Relaxed structures: P42/nmc HfO2(001) on R-3c AlF3(01-12)

2 cells of HfO2(001) on 1 of AlF3(01-12), with [1-10] along [2-1-10]; the film is strained by −0.9% and −4.9% in the plane and +1.8% along its normal. The learned potential PET-MAD placed the film on the substrate, for up to three pairs of terminations. DFT then relaxed up to 6 Å on each side of the interface, with the rest of the substrate held and the rest of the film rigid, and the same atoms of each slab alone.

The interface (12 Al, 36 F, 14 Hf and 28 O atoms), relaxed in r2SCAN+rVV10:
90
Lattice="4.7951 0 0 0 4.9969 0 0 0 53.76" pbc="T T F"
F 4.311 1.122 7.354
F 1.519 2.048 8.735
F 1.106 4.502 8.68
Al 0.034 0.986 8.936
Al 2.393 3.463 9.285
F 3.85 2.482 9.447
F 3.426 4.879 9.398
F 0.468 0.884 10.79
F 1.852 3.39 10.929
F 3.352 1.811 12.231
F 3.835 4.304 12.227
Al 0.007 0.793 12.55
Al 2.402 3.288 12.629
F 0.957 2.273 12.947
F 1.441 4.771 12.947
F 4.311 0.692 14.326
F 2.882 3.191 14.326
F 1.441 1.61 15.705
F 0.957 4.108 15.705
Al 0 0.593 16.055
Al 2.398 3.092 16.055
F 3.839 2.075 16.404
F 3.354 4.573 16.404
F 0.484 0.494 17.783
F 1.913 2.993 17.783
F 3.354 1.412 19.162
F 3.839 3.911 19.162
Al 0 0.395 19.512
Al 2.398 2.894 19.512
F 0.957 1.877 19.861
F 1.441 4.376 19.861
F 4.311 0.297 21.24
F 2.882 2.795 21.24
F 1.447 1.204 22.593
F 0.95 3.708 22.639
Al 0.003 0.201 22.982
Al 2.395 2.689 22.961
F 3.843 1.687 23.312
F 3.349 4.177 23.33
F 0.511 0.156 24.716
F 1.883 2.525 24.686
F 3.908 3.472 25.898
F 3.39 1 25.973
Al 2.488 2.478 26.367
Al 4.77 4.923 26.459
F 1.534 3.978 26.625
F 1.076 1.407 26.948
F 3.402 2.449 28.007
O 4.151 4.966 28.197
O 1.229 3.124 28.891
Hf 0.281 1.46 29.299
Hf 2.851 3.938 29.586
O 1.915 0.695 30.087
O 4.123 2.64 30.63
O 4.165 0.178 30.976
O 1.902 3.195 31.407
Hf 2.834 1.427 31.974
Hf 0.276 3.892 32.312
O 1.395 0.518 33.036
O 3.787 2.623 33.286
O 3.871 0.156 33.71
O 1.281 2.984 33.936
Hf 0.367 1.399 34.831
Hf 2.764 3.898 34.831
O 1.565 0.15 35.889
O 3.963 2.648 35.889
O 3.963 0.15 36.398
O 1.565 2.648 36.398
Hf 2.764 1.399 37.455
Hf 0.367 3.898 37.455
O 1.565 0.15 38.512
O 3.963 2.648 38.512
O 3.963 0.15 39.021
O 1.565 2.648 39.021
Hf 0.367 1.399 40.078
Hf 2.764 3.898 40.078
O 1.572 0.156 41.117
O 3.969 2.655 41.117
O 3.969 0.155 41.702
O 1.571 2.653 41.702
Hf 2.762 1.397 42.73
Hf 0.364 3.896 42.73
O 1.575 0.137 43.738
O 3.973 2.636 43.738
O 3.973 0.136 44.438
O 1.576 2.634 44.438
Hf 0.373 1.387 45.417
Hf 2.771 3.885 45.417
O 1.574 0.138 46.403
O 3.972 2.637 46.403

The strained slab of P42/nmc HfO2(001) alone (14 Hf and 28 O atoms), relaxed in r2SCAN+rVV10:
42
Lattice="4.7951 0 0 0 4.9969 0 0 0 32" pbc="T T F"
O 3.967 0.192 7.062
O 1.567 2.686 7.062
Hf 0.37 1.438 8.047
Hf 2.768 3.937 8.037
O 1.57 0.183 9.021
O 3.966 2.693 9.02
O 3.969 0.193 9.72
O 1.565 2.677 9.72
Hf 2.752 1.42 10.731
Hf 0.355 3.919 10.721
O 1.556 0.166 11.755
O 3.956 2.672 11.755
O 3.951 0.173 12.338
O 1.559 2.664 12.338
Hf 0.352 1.424 13.376
Hf 2.75 3.922 13.376
O 1.551 0.174 14.434
O 3.948 2.673 14.434
O 3.948 0.174 14.942
O 1.551 2.673 14.942
Hf 2.75 1.424 16
Hf 0.352 3.922 16
O 1.551 0.174 17.057
O 3.948 2.673 17.057
O 3.948 0.174 17.566
O 1.551 2.673 17.566
Hf 0.352 1.424 18.623
Hf 2.75 3.922 18.623
O 1.557 0.181 19.661
O 3.955 2.679 19.661
O 3.954 0.179 20.247
O 1.557 2.677 20.247
Hf 2.747 1.421 21.275
Hf 0.349 3.92 21.275
O 1.561 0.162 22.282
O 3.958 2.66 22.282
O 3.958 0.16 22.983
O 1.561 2.658 22.983
Hf 0.359 1.411 23.961
Hf 2.756 3.909 23.961
O 1.56 0.163 24.948
O 3.957 2.661 24.948
